Relaxed crystal structures

Na2NiF5 (P4/m), relaxed in r2SCAN+U:
{"group": "P4/m", "cell": {"a": 5.38, "c": 3.83}, "sites": [["Na", "2f", 0, 0.5, 0.5], ["Ni", "1a", 0, 0, 0], ["F", "1b", 0, 0, 0.5], ["F", "4j", 0.1697, 0.2915, 0]]}

BaNiF5 (C2/m), relaxed in r2SCAN+U:
{"group": "C2/m", "cell": {"a": 8.962, "b": 4.141, "c": 5.621, "beta": 114.32}, "sites": [["Ba", "2d", 0, 0.5, 0.5], ["Ni", "2a", 0, 0, 0], ["F", "2b", 0, 0.5, 0], ["F", "4i", 0.1621, 0, 0.3262], ["F", "4i", 0.1375, 0, 0.8411]]}

K2NiF5 (P21/c), relaxed in r2SCAN+U:
{"group": "P2_1/c", "cell": {"a": 7.891, "b": 5.629, "c": 11.808, "beta": 110.15}, "sites": [["K", "4e", 0.1641, 0.088, 0.3222], ["K", "4e", 0.3253, 0.5133, 0.1218], ["Ni", "2a", 0, 0, 0], ["Ni", "2b", 0.5, 0, 0], ["F", "4e", 0.0072, 0.2395, 0.5929], ["F", "4e", 0.0929, 0.6777, 0.635], ["F", "4e", 0.2516, 0.0912, 0.0031], ["F", "4e", 0.4164, 0.7153, 0.9345], ["F", "4e", 0.4411, 0.1295, 0.8493]]}
